Relaxed structures: MgPd on amorphous ZrO2

The learned potential PET-MAD made the oxide and the electrode by melting and quenching. DFT then relaxed the atoms toward forces of 0.1 eV/Å.

A periodic stack of oxide and electrode (Mg32O84Pd32Zr42), relaxed in r2SCAN:
190
Lattice="10.5 0 0 0 10.5 0 0 0 25.1769" pbc="T T T"
O 6.391 5.45 0.072
Zr 3.573 9.59 0.143
Zr 3.077 2.731 0.151
Zr 0.791 6.128 0.336
Zr 9.136 9.467 0.725
Zr 9.738 2.513 0.836
O 7.86 7.681 0.867
Zr 6.483 1.169 1.014
O 0.121 4.413 1.111
O 10.484 0.566 1.241
O 4.916 2.862 1.185
O 10.464 7.842 1.235
O 3.094 0.671 1.31
O 4.784 8.18 1.295
O 7.694 2.921 1.418
O 7.448 9.931 1.813
Zr 6.466 4.538 1.939
O 4.552 5.659 1.904
O 2.271 2.944 2.028
O 1.806 6.145 2.222
O 2.357 8.902 2.3
Zr 6.763 7.992 2.527
Zr 1.548 0.282 2.611
O 5.559 1.034 2.859
O 10.1 2.662 2.919
O 7.327 6.031 2.879
Zr 3.634 7.271 2.878
Zr 0.965 4.267 3.141
Zr 4.011 2.563 3.241
Zr 0.632 7.651 3.31
O 0.069 9.651 3.534
O 5.676 3.827 3.706
O 10.15 5.872 3.665
O 5.24 7.757 3.934
O 8.333 0.825 4.034
O 2.644 1.128 4.094
O 2.846 4.164 4.143
O 7.959 8.216 4.184
O 2.371 7.405 4.485
Zr 6.387 0.803 4.727
Zr 9.243 2.5 4.867
O 8.222 4.304 4.981
Zr 8.583 6.31 5.045
O 0.515 3.572 5.103
O 4.758 2.104 5.248
O 10.409 7.824 5.321
Zr 9.269 9.644 5.251
O 4.918 9.938 5.35
Zr 6.157 4.004 5.723
O 6.531 6.154 5.75
O 7.287 2.226 5.956
Zr 6.03 8.204 5.997
O 7.33 9.973 6.027
Zr 3.438 0.611 6.087
O 9.845 0.949 6.146
Zr 2.316 4.06 6.097
O 1.877 9.829 6.32
O 4.299 4.531 6.457
Zr 1.945 7.765 6.466
O 1.454 5.755 6.715
O 4.095 7.671 6.793
O 2.277 2.181 6.938
Mg 7.887 0.904 7.444
Pd 9.022 7.926 7.54
Mg 0.725 0.62 7.563
Mg 4.751 5.852 7.802
Mg 0.083 5.749 8.207
Pd 7.699 5.576 8.403
Pd 5.139 0.651 8.578
Mg 4.234 8.696 8.576
Mg 3.198 2.427 8.736
Pd 6.889 9.052 8.774
Pd 8.594 3.002 8.863
Pd 5.84 3.325 9.059
Pd 0.775 8.335 9.106
Pd 2.758 6.566 9.415
Pd 9.371 10.247 9.38
Pd 2.495 10.487 9.643
Pd 1.746 4.103 10.021
Pd 5.708 6.829 9.958
Mg 7.359 1.244 10.351
Pd 9.695 4.811 10.438
Mg 8.532 7.573 10.361
Mg 10.494 1.996 10.526
Mg 4.178 4.688 10.811
Mg 4.45 1.121 11.05
Mg 7.172 4.66 10.951
Mg 0.916 6.582 11.309
Mg 3.479 8.239 11.272
Pd 5.998 9.278 11.452
Mg 0.693 9.688 11.471
Pd 8.747 10.063 12.339
Pd 2.837 2.781 12.417
Pd 5.618 3.085 12.497
Pd 8.518 2.731 12.616
Pd 5.288 6.591 12.614
Mg 0.545 4.032 12.716
Pd 2.838 10.466 12.704
Pd 8.964 5.856 12.799
Mg 6.571 0.71 13.121
Pd 0.452 1.343 13.098
Pd 2.124 7.744 13.426
Mg 7.344 8.038 13.522
Mg 3.277 5.201 13.777
Mg 10.149 8.058 13.814
Mg 6.74 4.952 14.019
Mg 4.547 8.892 13.972
Mg 4.092 1.682 14.634
Mg 9.109 0.648 14.891
Pd 6.912 2.417 15.04
Pd 1.77 2.952 15.006
Mg 9.304 3.788 15.056
Pd 0.807 5.712 15.23
Pd 2.425 10.019 15.374
Pd 6.615 10.028 15.447
Pd 8.702 6.404 15.575
Pd 5.883 7.034 15.551
Pd 3.277 7.266 15.853
Mg 0.92 8.095 16.458
Mg 2.789 4.81 16.727
Mg 6.868 4.893 17
Mg 4.513 9.425 16.963
Mg 7.611 8.182 17.132
Mg 1.585 1.129 17.193
Pd 0.409 3.473 17.155
Mg 6.506 1.374 17.408
O 6.296 3.278 18.172
Zr 10.038 5.754 18.185
O 0.064 7.796 18.245
O 3.929 5.025 18.346
O 5.14 0.086 18.673
O 8.017 5.345 18.695
O 1.336 0.332 19.081
O 7.171 8.205 19.089
O 7.619 1.298 19.169
O 3.094 2.276 19.22
O 9.996 3.684 19.273
Zr 4.726 3.502 19.439
O 1.387 5.692 19.385
Zr 8.012 3.274 19.569
Zr 3.286 6.594 19.599
Zr 0.518 9.12 19.629
O 2.692 8.681 19.709
Zr 3.354 0.181 19.796
Zr 1.529 3.687 19.775
Zr 6.862 10.081 19.934
O 9.083 9.61 20.092
Zr 7.319 6.514 20.335
O 5.177 6.937 20.383
O 6.357 4.549 20.483
O 3.349 4.555 20.743
O 9.234 6.13 21.016
O 5.265 2.34 21.161
O 5.076 9.921 21.202
O 2.776 0.856 21.642
O 8.398 3.189 21.567
O 0.482 8.761 21.691
O 0.947 3.855 21.808
O 2.972 6.979 21.756
O 7.435 0.254 21.926
O 7.227 8.032 21.88
Zr 8.975 9.362 22.101
Zr 4.985 7.965 22.165
Zr 5.851 4.041 22.478
O 9.946 0.648 22.645
Zr 9.602 4.873 22.607
Zr 4.761 1.029 22.744
Zr 2.673 4.865 22.686
O 7.419 5.376 22.747
O 4.66 5.63 23.03
Zr 8.279 1.807 23.111
Zr 1.83 8.06 23.067
Zr 1.39 0.937 23.221
O 3.863 3.184 23.213
O 3.631 9.137 23.167
O 1.055 6.094 23.312
O 6.331 2.345 23.582
O 9.271 3.295 24.033
O 5.661 7.697 24.044
O 8.908 8.716 24.017
O 3.283 1 24.132
Zr 7.615 6.937 24.202
O 1.386 9.729 24.247
O 9.412 5.982 24.349
O 1.135 2.327 24.626
O 5.423 0.101 24.822
O 2.794 4.848 24.891
O 2.669 7.48 24.947
O 8.355 0.91 25.035
Zr 4.485 6.281 25.138

A periodic stack of oxide and electrode (Mg32O84Pd32Zr42), relaxed in r2SCAN:
190
Lattice="10.5 0 0 0 10.5 0 0 0 25.0999" pbc="T T T"
Zr 7.139 1.228 0.11
O 3.18 8.469 0.13
O 8.261 9.958 0.105
Zr 2.431 2.899 0.233
O 3.255 1.004 0.416
Zr 7.095 5.818 0.36
Zr 9.708 3.266 0.489
O 1.039 4.336 0.984
O 0.396 7.135 1.241
O 0.518 1.901 1.296
O 3.206 6.199 1.271
O 8.949 5.049 1.436
Zr 9.311 8.768 1.422
O 8.021 2.653 1.5
O 3.764 3.181 1.842
Zr 2.22 8.25 1.786
O 6.086 1.052 2.007
O 6.182 4.984 1.99
O 0.705 9.563 2.017
Zr 4.094 1.14 2.432
O 3.71 9.617 2.465
O 8.887 10.402 2.539
Zr 0.361 5.513 2.599
O 8.268 7.616 2.612
Zr 4.108 5.056 2.687
Zr 0.333 0.82 3.011
Zr 7.728 4.112 3.061
O 2.255 1.284 3.508
O 2.106 4.836 3.581
O 2.691 7.56 3.588
O 6.332 9.396 3.627
Zr 7.425 0.693 3.729
O 5.082 6.657 3.71
O 6.632 2.752 3.945
O 9.635 4.472 3.89
O 9.273 1.876 3.953
Zr 4.502 8.626 4.084
O 0.194 6.846 4.215
Zr 7.539 7.94 4.481
O 4.549 0.895 4.57
O 4.45 4.156 4.566
O 7.437 5.668 4.69
O 8.421 9.691 5.047
O 0.602 10.469 5.152
Zr 1.874 7.176 5.423
Zr 2.445 4.1 5.488
O 1.106 2.531 5.646
O 3.266 9.118 5.627
Zr 2.526 0.734 5.675
Zr 5.519 2.399 5.707
Zr 9.48 5.595 5.671
Zr 5.458 5.807 5.682
O 7.331 1.384 5.849
O 5.782 7.896 5.775
Zr 9.643 2.12 5.907
O 3.445 6.019 6.066
O 8.83 7.45 6.077
O 0.975 5.369 6.155
O 3.503 2.595 6.451
Zr 9.849 9.25 6.461
O 5.965 4.12 6.664
O 9.243 3.864 6.769
O 0.973 8.13 6.877
Mg 4.616 9.082 7.237
O 9.508 0.681 7.271
Mg 7.493 0.439 7.638
Pd 2.651 0.233 8.376
Mg 6.547 3.887 8.472
Mg 3.45 2.773 8.555
Pd 5.366 0.956 8.849
Mg 9.719 4.206 8.771
Pd 7.661 6.315 8.801
Mg 1.262 8.081 8.83
Pd 6.407 8.758 9.024
Mg 10.388 0.616 9.057
Pd 9.054 8.734 9.212
Pd 1.757 5.026 9.601
Pd 8.032 2.208 9.703
Mg 5.08 6.413 9.886
Pd 3.814 8.764 9.868
Pd 1.539 2.314 10.298
Pd 9.979 6.418 10.383
Pd 5.559 3.034 10.804
Pd 1.571 10 10.799
Mg 7.389 10.389 10.832
Mg 7.539 4.993 11.003
Mg 3.959 0.835 11.222
Mg 2.083 7.133 11.398
Pd 7.374 7.601 11.351
Mg 3.247 4.139 11.515
Pd 9.896 1.032 11.58
Mg 0.104 4.131 11.833
Mg 9.844 8.784 11.844
Pd 8.194 2.908 12.259
Mg 5 8.574 12.315
Pd 5.293 5.539 12.567
Pd 6.263 1.015 12.868
Mg 1.613 1.479 13.087
Pd 0.156 6.5 13.236
Pd 1.657 9.11 13.337
Pd 4.242 2.706 13.427
Mg 7.909 6.382 13.643
Pd 7.549 9.213 13.629
Pd 1.917 4.178 13.937
Pd 3.904 0.001 14.04
Mg 8.965 1.12 14.028
Mg 6.673 3.46 14.124
Mg 2.642 6.893 14.269
Pd 9.462 4.139 14.405
Pd 5.422 7.437 14.632
Mg 9.986 8.707 14.761
Mg 4.489 4.953 15.184
Mg 6.176 0.365 15.524
Pd 0.522 2.179 15.672
Mg 3.169 2.353 15.766
Mg 1.756 10.259 15.818
Pd 7.064 5.314 15.946
Pd 9.513 6.452 15.926
Mg 7.465 8.051 16.17
Mg 1.075 4.877 16.282
Pd 9.172 0.16 16.353
Pd 5.664 2.882 16.541
Pd 1.38 7.722 16.494
Mg 4.013 8.523 16.474
Mg 8.669 3.118 16.799
Pd 4.251 0.593 17.42
O 7.873 8.697 17.99
Mg 0.829 1.171 18.187
O 1.333 4.832 18.221
O 4.147 7.889 18.329
Mg 5.712 5.816 18.36
Zr 9.854 8.265 18.513
O 6.149 3.785 18.677
O 9.117 3.281 18.767
Zr 2.546 6.464 18.839
Zr 6.096 9.175 18.8
O 3.962 4.996 18.957
O 10.114 10.357 19.1
Zr 4.317 3.026 19.26
O 9.376 6.276 19.284
Zr 2.931 9.461 19.458
O 2.429 1.229 19.626
Zr 10.479 4.588 19.628
O 1.188 8.031 19.553
O 6.284 7.23 19.855
O 7.127 0.037 19.975
Zr 7.488 3.314 20.1
O 4.78 9.641 20.413
O 3.276 7.485 20.553
O 9.027 8.445 20.578
O 5.66 2.308 20.744
O 1.526 5.699 20.795
Zr 9.056 10.42 20.85
O 0.823 3.216 21.076
Zr 8.275 6.522 21.1
O 8.993 4.41 21.179
O 3.527 3.321 21.347
O 6.579 4.733 21.298
O 1.889 9.733 21.301
O 8.204 1.902 21.374
Zr 1.977 1.278 21.6
Zr 5.034 7.57 21.554
Zr 6.037 0.512 21.714
Zr 1.483 7.767 21.837
O 10.486 0.919 21.985
O 9.949 6.658 22.219
Zr 2.173 4.4 22.289
Zr 9.701 2.825 22.486
O 4.441 5.792 22.525
O 7.022 7.285 22.467
O 3.696 0.794 22.597
O 7.739 10.12 22.559
Zr 5.399 3.799 22.666
O 5.431 9.245 22.745
O 3.357 8.09 22.939
O 6.106 1.908 23.453
O 1.405 2.721 23.463
O 1.826 6.017 23.542
O 0.63 8.32 23.662
O 9.839 4.466 23.868
Zr 7.091 8.762 23.945
O 3.613 4.057 24.098
Zr 3.949 9.986 24.101
O 8.867 2.029 24.21
O 6.616 4.505 24.172
Zr 10.39 6.563 24.187
Zr 3.707 6.575 24.363
O 5.704 7.158 24.883
O 8.502 7.348 24.9
O 5.769 10.132 24.94

A periodic stack of oxide and electrode (Mg32O84Pd32Zr42), relaxed in r2SCAN:
190
Lattice="10.5 0 0 0 10.5 0 0 0 25.4756" pbc="T T T"
O 5.208 2.179 0
Zr 7.194 9.132 0.185
Zr 7.359 1.916 0.289
Zr 3.701 3.815 0.259
O 9.127 3.194 0.357
O 5.484 4.99 0.407
O 1.37 7.926 0.367
O 0.552 0.606 0.755
O 8.4 0.312 0.942
O 9.343 8.581 0.897
O 2.667 5.343 1.136
O 3.027 10.032 1.156
O 5.837 10.487 1.309
O 7.836 5.524 1.617
O 0.995 3.073 1.711
O 10.411 5.611 1.786
Zr 5.764 6.365 1.838
O 4.374 7.84 1.84
Zr 2.247 1.381 2.074
O 7.101 2.729 2.121
O 6.984 8.092 2.119
Zr 2.197 8.405 2.178
O 3.736 3.115 2.293
Zr 9.038 7.138 2.357
Zr 9.809 10.361 2.428
Zr 9.198 3.698 2.496
Zr 1.984 4.553 2.978
O 0.153 8.298 3.09
O 1.415 10.273 3.058
Zr 5.479 2.007 3.154
Zr 5.237 9.279 3.152
O 3.976 0.57 3.323
O 9.652 1.797 3.267
O 2.135 6.608 3.258
O 5.528 5.94 3.737
O 6.468 0.344 3.85
O 2.06 2.12 4.14
O 0.177 4.197 4.052
O 8.143 4.341 4.072
O 3.427 8.713 4.089
O 8.848 9.727 4.13
O 8.798 6.966 4.389
O 2.882 4.801 4.839
O 5.383 2.608 4.974
O 6.099 8.49 4.951
Zr 2.465 10.459 4.965
Zr 0.236 2.266 5.146
Zr 2.516 6.908 5.207
Zr 10.221 8.532 5.267
Zr 9.366 5.234 5.408
O 0.42 0.311 5.489
Zr 7.385 9.985 5.472
Zr 5.929 6.391 5.614
O 0.487 6.536 5.71
O 1.693 8.716 5.878
Zr 3.534 3.179 6.016
O 9.136 3.158 6.256
O 5.246 4.609 6.294
O 3.332 1.031 6.376
Zr 6.84 3.303 6.426
O 4.149 7.023 6.406
O 1.472 3.166 6.509
O 7.191 1.158 6.565
O 7.628 5.488 6.579
O 8.795 8.928 6.642
Mg 9.22 2.204 8.059
Mg 6.154 0.879 8.264
Mg 4.125 7.528 8.305
Mg 2.953 0.928 8.392
Mg 1.371 3.446 8.424
Pd 4.511 3.085 8.55
Mg 7.814 5.647 8.613
Mg 8.775 8.87 8.627
Pd 7.097 3.144 9.351
Pd 4.423 9.7 9.651
Pd 0.629 1.239 9.839
Mg 1.483 9.051 9.772
Pd 9.695 4.042 9.916
Pd 6.2 7.353 9.866
Pd 9.61 6.905 10.133
Pd 7.01 9.87 10.249
Mg 4.713 5.11 10.362
Mg 1.381 5.652 10.354
Pd 2.736 3.159 10.617
Mg 8.731 1.324 10.79
Mg 5.196 1.613 10.94
Pd 3.309 7.427 10.908
Pd 7.356 5.189 11.208
Pd 9.769 9.446 11.188
Pd 2.765 0.335 11.504
Mg 7.904 7.656 12.038
Mg 0.347 3.293 12.133
Mg 4.845 9.188 12.309
Pd 7.455 2.748 12.397
Pd 5.042 3.748 12.594
Pd 2.637 5.211 12.609
Pd 9.861 5.596 12.584
Mg 1.118 7.694 12.624
Pd 5.4 6.584 12.7
Pd 0.369 0.807 12.835
Pd 7.376 10.374 12.851
Mg 2.843 2.478 13.233
Mg 7.351 5.04 13.873
Mg 9.492 9.403 13.968
Mg 5.674 1.363 14.111
Mg 2.419 10.186 14.179
Mg 8.945 1.892 14.316
Pd 3.334 7.41 14.309
Mg 6.481 8.22 14.728
Mg 4.307 4.879 14.787
Mg 1.13 5.521 14.762
Pd 9.17 6.959 14.876
Pd 1.085 2.521 15.218
Pd 9.385 4.241 15.414
Pd 0.983 8.38 15.41
Pd 3.92 2.374 15.723
Pd 7.593 0.047 15.779
Pd 6.836 3.042 15.772
Pd 10.376 0.268 16.119
Pd 4.228 9.38 16.102
Pd 5.15 6.635 16.414
Mg 7.763 5.948 16.905
Mg 2.345 0.591 16.987
Mg 9.162 8.566 17.066
Mg 5.614 0.876 17.247
Mg 2.575 7.306 17.152
Mg 9.056 2.345 17.327
Pd 6.555 8.613 17.56
Mg 5.436 4.252 17.652
O 1.362 6.038 18.366
O 2.046 10.181 18.767
O 4.74 0.985 19.046
O 9.932 1.884 19.031
O 3.543 7.462 18.997
O 9.786 8.506 19.041
O 4.052 4.064 19.071
Zr 4.012 9.434 19.184
Zr 0.123 10.4 19.165
O 6.721 3.575 19.278
Zr 10.346 6.528 19.596
Zr 2.92 5.62 19.654
O 9.537 4.605 19.944
Zr 7.505 8.284 20.136
Zr 5.087 2.595 20.153
O 5.641 9.177 20.412
O 6.353 6.303 20.468
Zr 0.008 2.87 20.703
Zr 7.633 4.647 20.711
O 1.504 4.351 20.776
O 1.357 7.236 20.814
O 0.794 0.864 20.903
O 8.507 9.966 20.984
O 8.888 6.926 21.143
O 3.242 9.75 21.3
O 3.701 5.542 21.525
O 6.236 1.27 21.639
O 3.598 2.484 21.62
O 8.769 2.679 21.678
O 5.925 3.915 21.744
Zr 2.34 0.898 22.247
Zr 5.507 6.233 22.245
O 6.763 8.086 22.327
Zr 8.265 0.797 22.439
Zr 5.17 9.509 22.404
Zr 2.033 7.998 22.505
Zr 2.409 4.324 22.67
O 4.146 7.777 22.72
O 1.164 2.586 22.811
O 7.4 5.583 22.934
Zr 5.524 2.468 23.217
Zr 8.614 7.36 23.166
O 4.21 0.7 23.34
O 0.082 8.061 23.305
O 1.968 6.215 23.502
O 1.767 9.914 23.572
O 4.138 4.002 23.738
O 9.849 0.998 23.902
O 6.896 0.805 24.021
O 8.502 9.303 23.965
O 7.119 3.335 24.221
O 9.562 5.837 24.486
O 5.423 9.212 24.547
O 1.592 4.109 24.704
Zr 10.454 9.595 24.737
Zr 7.713 5.082 25.03
O 7.244 7.144 24.993
Zr 0.516 2.352 25.054
Zr 4.342 0.243 25.369
Zr 0.947 5.997 25.375
O 2.679 1.893 25.454

A periodic stack of oxide and electrode (Mg32O84Pd32Zr42), relaxed in r2SCAN:
190
Lattice="10.5 0 0 0 10.5 0 0 0 25.3131" pbc="T T T"
O 6.108 3.875 0.102
Zr 7.761 5.264 0.088
O 2.321 5.868 0.135
Zr 7.258 8.723 0.086
Zr 3.565 9.437 0.057
O 8.099 0.079 0.225
O 8.666 3.094 0.228
Zr 6.898 1.865 0.389
Zr 4.396 5.914 0.467
O 0.004 1.383 0.987
O 0.677 3.829 1.211
O 8.504 7.317 1.158
O 3.98 7.806 1.301
O 0.012 9.208 1.362
O 2.741 10.4 1.56
O 3.642 4.313 1.722
O 5.354 1.467 1.751
O 0.565 6.719 1.859
O 6.325 9.105 1.978
O 8.223 4.707 2.072
O 5.742 6.169 2.134
Zr 9.433 2.988 2.235
O 7.774 1.813 2.332
Zr 1.72 5.117 2.257
Zr 1.041 0.269 2.457
Zr 4.176 2.613 2.849
Zr 9.634 7.948 2.905
Zr 5 7.831 3.112
Zr 6.821 0.188 3.272
O 2.376 1.785 3.386
O 8.62 9.703 3.439
Zr 6.975 5.28 3.513
O 10.282 1.623 3.628
O 0.043 4.274 3.594
O 5.563 3.808 3.782
O 3.237 7.047 3.842
O 0.61 9.46 4.025
O 8.208 6.852 4.097
O 2.671 4.264 4.173
O 0.274 6.912 4.441
O 5.23 1.314 4.462
O 5.857 9.188 4.521
Zr 1.106 2.864 4.715
O 5.687 6.509 4.805
O 7.984 4.122 4.922
O 7.813 1.14 5.013
Zr 9.55 0.069 5.226
Zr 3.947 5.417 5.295
Zr 1.817 8.071 5.276
Zr 9.632 5.503 5.371
Zr 6.478 2.709 5.474
O 3.029 9.69 5.548
Zr 7.087 7.785 6.022
O 0.571 1.426 6.075
O 8.526 9.069 6.072
O 0.343 4.143 6.196
Zr 4.836 10.412 6.19
O 4.953 3.966 6.264
O 2.76 6.54 6.369
O 8.338 6.265 6.736
Mg 1.77 0.117 7.044
O 5.976 1.556 7.089
O 5.687 8.806 7.076
Pd 0.139 8.577 7.436
Mg 0.274 2.863 7.72
Mg 4.634 3.039 7.972
Mg 1.933 6.513 8.178
Mg 8.677 5.501 8.543
Pd 3.65 0.617 8.657
Pd 4.632 5.972 8.87
Mg 4.667 8.641 8.853
Pd 10.027 0.508 9.049
Mg 7.024 1.422 9.013
Pd 2.628 4.08 9.315
Pd 6.558 4.243 9.552
Pd 9.2 3.094 9.724
Mg 1.51 9.155 9.653
Mg 1.664 1.723 10.114
Mg 6.672 6.943 10.296
Mg 9.033 9.052 10.441
Pd 4.605 2.243 10.612
Mg 0.577 4.95 10.602
Pd 6.426 9.666 10.637
Pd 2.931 7.135 10.727
Pd 3.652 10.064 11.135
Mg 4.383 4.867 11.196
Pd 8.575 5.381 11.251
Pd 7.289 2.852 11.661
Pd 0.258 7.431 11.713
Pd 0.616 0.009 11.857
Pd 2.227 3.285 12.095
Pd 8.243 0.323 12.514
Mg 5.671 0.815 12.522
Mg 10.047 2.555 12.539
Pd 7.837 7.875 12.546
Mg 5.139 8.159 12.582
Mg 2.269 8.658 12.885
Mg 6.733 5.307 13.15
Mg 2.168 5.646 13.118
Mg 2.991 1.087 13.249
Pd 4.823 3.42 13.283
Mg 9.675 5.971 13.648
Mg 9.839 9.118 13.762
Mg 7.375 2.559 14.122
Pd 4.432 6.288 14.354
Pd 1.462 2.511 14.752
Pd 4.2 9.418 14.763
Mg 7.046 9.815 14.839
Pd 1.427 10.252 14.92
Pd 9.427 1.187 15.078
Pd 5.098 1.531 15.24
Pd 7.54 6.843 15.159
Mg 3.519 3.962 15.539
Pd 1.052 5.174 15.47
Pd 8.892 4.233 15.583
Pd 6.176 4.371 15.676
Mg 2.322 7.633 15.68
Pd 10.19 7.561 15.814
Mg 5.343 7.495 16.486
Mg 3.124 0.825 16.846
Mg 7.233 2.034 16.826
Mg 0.099 2.831 16.852
Mg 10.268 9.947 16.896
Pd 7.982 8.716 17.124
Pd 5.616 10.139 17.16
Mg 9.101 6.002 17.549
O 4.965 7.006 18.391
O 0.613 9.902 18.68
O 7.28 2.081 18.821
O 0.431 2.665 18.755
O 2.948 1.156 18.945
O 7.691 5.76 18.954
O 0.051 6.11 19.122
Zr 6.825 7.531 19.218
Zr 7.491 0.091 19.325
O 5.099 4.25 19.482
O 2.579 4.642 19.526
Zr 0.551 8.05 19.525
O 5.712 9.527 19.495
Zr 7.129 3.936 19.588
O 2.604 8.06 19.654
Zr 0.797 0.997 19.904
Zr 0.568 4.33 19.945
Zr 3.947 6.164 19.856
Zr 3.79 9.946 19.947
Zr 3.69 2.881 20.071
O 8.323 8.734 20.092
O 9.33 0.949 20.381
O 8.998 4 20.688
O 5.724 6.582 20.924
O 1.741 2.505 21.026
O 4.358 1.144 21.193
O 2.048 10.364 21.244
O 6.657 3.096 21.427
O 0.254 8.523 21.437
O 7.093 0.201 21.459
O 0.765 4.985 21.838
O 3.243 6.664 21.783
O 4.424 8.981 21.786
O 3.844 3.688 21.944
Zr 8.371 1.882 21.998
O 8.481 6.917 22.04
Zr 8.664 8.932 22.102
Zr 9.25 5.208 22.478
Zr 2.26 8.619 22.55
Zr 2.67 1.761 22.825
Zr 5.32 7.253 22.816
Zr 5.462 0.16 22.873
O 9.262 0.221 22.999
O 9.602 3.075 23.05
Zr 5.635 3.585 23.177
Zr 2.403 5.37 23.202
O 6.746 8.788 23.178
O 7.397 4.797 23.382
O 1.151 6.944 23.372
O 3.299 10.349 23.494
O 6.94 1.76 23.604
O 4.521 5.332 23.75
O 4.512 1.967 23.777
O 1.009 1.196 23.937
O 1.997 3.498 23.886
O 3.757 7.794 24.025
O 9.239 8.47 24.28
O 1.413 9.059 24.545
O 9.694 5.51 24.57
Zr 0.218 2.917 24.712
Zr 10.148 10.337 24.818
O 6.288 6.82 24.89
O 5.474 10.054 24.924
Zr 0.279 7.297 25.201

A periodic stack of oxide and electrode (Mg32O84Pd32Zr42), relaxed in r2SCAN:
190
Lattice="10.5 0 0 0 10.5 0 0 0 25.3802" pbc="T T T"
Zr 4.711 0.902 0.049
Zr 1.85 2.734 0.334
Zr 1.929 8.131 0.325
Zr 9.482 0.384 0.395
Zr 7.288 3.076 0.495
O 2.975 4.316 0.73
Zr 9.511 5.832 0.659
O 0.63 9.618 1.024
O 5.908 10.045 1.09
O 0.702 6.781 1.207
O 3.074 1.409 1.341
O 0.524 4.186 1.262
O 3.337 6.722 1.337
O 3.15 9.274 1.447
O 0.42 1.624 1.456
O 5.735 4.636 1.533
O 5.927 7.45 1.593
O 5.794 2.027 1.681
O 8.458 4.381 1.703
O 8.344 1.677 1.791
O 8.484 9.59 1.799
O 8.751 6.899 2.233
Zr 1.825 0.189 2.413
Zr 1.989 5.362 2.36
Zr 6.965 0.294 2.662
Zr 9.946 3.016 2.812
Zr 6.94 6.108 2.809
Zr 4.219 8.043 2.855
Zr 5.174 3.303 3.297
O 3.278 4.168 3.308
Zr 9.179 8.503 3.485
O 0.336 4.655 3.739
O 5.585 9.382 3.722
O 3.875 1.768 3.825
O 1.263 1.929 3.763
O 0.38 9.808 3.842
O 2.645 6.959 3.887
O 6.897 4.368 3.992
O 5.214 6.621 4.005
O 2.976 9.702 3.954
O 6.264 1.535 4.268
O 8.089 10.025 4.322
O 7.657 7.379 4.388
O 9.128 2.117 4.477
O 0.025 7.372 4.67
Zr 4.491 0.271 5.033
Zr 2.701 2.917 5.159
Zr 1.708 8.486 5.194
Zr 0.162 0.958 5.308
O 4.72 4.002 5.418
O 2.158 4.788 5.722
Zr 0.235 5.597 5.686
Zr 3.802 6.012 5.717
Zr 6.28 8.169 5.671
Zr 7.602 0.994 5.831
O 4.058 8.329 5.944
Zr 6.896 4.506 6.045
O 8.811 5.178 6.262
O 6.078 10.221 6.263
O 3.546 1.413 6.37
O 1.125 2.329 6.365
O 1.293 10.044 6.401
O 5.862 6.253 6.484
O 9.279 0.406 6.703
O 7.291 2.715 6.843
Mg 2.09 1.159 7.766
Pd 1.143 6.995 7.793
Mg 10.332 9.467 7.83
Mg 3.614 8.483 8.003
Mg 9.048 6.126 8.177
Pd 7.638 8.404 8.157
Mg 8.287 2.84 8.603
Mg 5.901 6.445 8.551
Pd 3.37 5.848 8.763
Pd 0.309 3.953 8.869
Pd 10.28 1.226 9.541
Mg 5.115 3.855 9.644
Pd 2.245 9.924 9.712
Mg 7.891 10.409 9.892
Pd 7.542 4.892 10.022
Pd 5.409 8.573 10.04
Mg 4.687 0.608 10.247
Pd 10.452 6.18 10.431
Pd 10.188 8.958 10.382
Mg 2.156 4.504 10.745
Mg 7.852 7.403 10.77
Mg 2.328 7.585 10.821
Pd 6.997 2.199 10.926
Mg 1.712 1.396 11.222
Mg 9.696 3.363 11.287
Pd 4.704 6.159 11.431
Pd 4.234 2.797 11.872
Pd 9.438 0.435 12.121
Pd 7.044 9.543 12.217
Pd 4.34 9.541 12.437
Mg 6.5 4.332 12.623
Pd 8.843 5.579 12.636
Pd 1.591 9.548 12.7
Pd 1.242 6.097 12.934
Pd 1.465 3.249 13.032
Mg 9.772 8.184 13.035
Mg 6.037 1.3 13.21
Mg 3.567 4.773 13.417
Pd 8.523 2.708 13.631
Mg 6.514 7.408 13.659
Mg 3.23 1.279 13.784
Mg 3.395 7.533 13.779
Mg 0.383 1.05 14.113
Mg 8.205 10.449 14.473
Mg 10.357 4.36 14.84
Pd 1.091 8.023 15.135
Pd 4.602 3.242 15.177
Pd 8.639 6.467 15.189
Pd 3.259 9.675 15.273
Pd 5.178 5.98 15.534
Pd 6.652 1.641 15.731
Pd 2.326 5.363 15.657
Mg 7.326 4.224 15.768
Pd 5.974 9.356 15.752
Pd 1.876 2.554 15.975
Pd 9.553 1.791 16.166
Pd 9.18 8.919 16.232
Mg 1.019 10.276 16.787
Mg 4.257 1.031 16.857
Mg 3.319 7.518 16.879
Mg 0.026 6.684 17.013
Mg 6.989 7.354 17.177
Mg 7.768 0.137 17.501
Mg 4.463 4.101 17.633
O 2.062 0.312 18.549
Zr 1.848 2.359 18.565
O 4.067 2.166 18.739
O 10.202 6.574 18.926
O 2.931 7.502 18.903
O 7.353 1.12 19.16
O 2.007 4.426 19.252
O 6.662 7.141 19.255
O 10.494 2.647 19.4
O 8.56 4.251 19.443
O 4.845 5.048 19.402
O 4.866 9.864 19.567
Zr 2.812 9.343 19.697
Zr 0.03 4.795 19.899
Zr 6.885 5.246 20.019
Zr 5.476 1.358 20.071
Zr 8.565 2.295 20.218
Zr 3.243 5.876 20.198
O 0.869 9.279 20.417
O 6.537 3.123 20.501
Zr 9.889 7.881 20.472
O 8.219 8.988 20.45
Zr 6.161 8.592 20.605
O 1.088 6.465 21.142
O 8.738 6.265 21.265
O 4.41 7.486 21.302
O 6.47 0.038 21.526
O 9.472 0.896 21.638
O 3.032 9.712 21.713
O 4.669 2.162 21.823
O 0.034 4.087 21.783
O 2.85 4.745 21.892
O 1.494 1.633 21.98
O 6.41 5.305 21.986
O 8.204 2.919 22.285
Zr 1.065 10.138 22.383
O 9.93 8.733 22.496
Zr 8.218 9.912 22.46
Zr 2.978 2.825 22.628
O 7 8.12 22.682
Zr 6.216 3.365 22.752
Zr 1.164 5.533 22.936
Zr 10.053 2.444 23.059
Zr 3.816 8.296 23.15
Zr 7.894 6.239 23.15
O 4.512 4.123 23.829
O 1.286 3.571 23.898
O 2.049 9.138 23.935
O 0.129 0.634 24.036
O 9.889 5.752 23.973
O 2.533 6.687 24.041
O 4.885 9.685 24.198
O 3.163 1.754 24.318
O 6.134 2.016 24.449
O 7.18 4.559 24.37
O 5.171 7.115 24.363
O 8.002 9.996 24.507
O 9.013 2.4 24.857
O 8.021 7.088 25.064
Zr 6.524 8.525 25.199
Zr 4.557 5.426 25.351
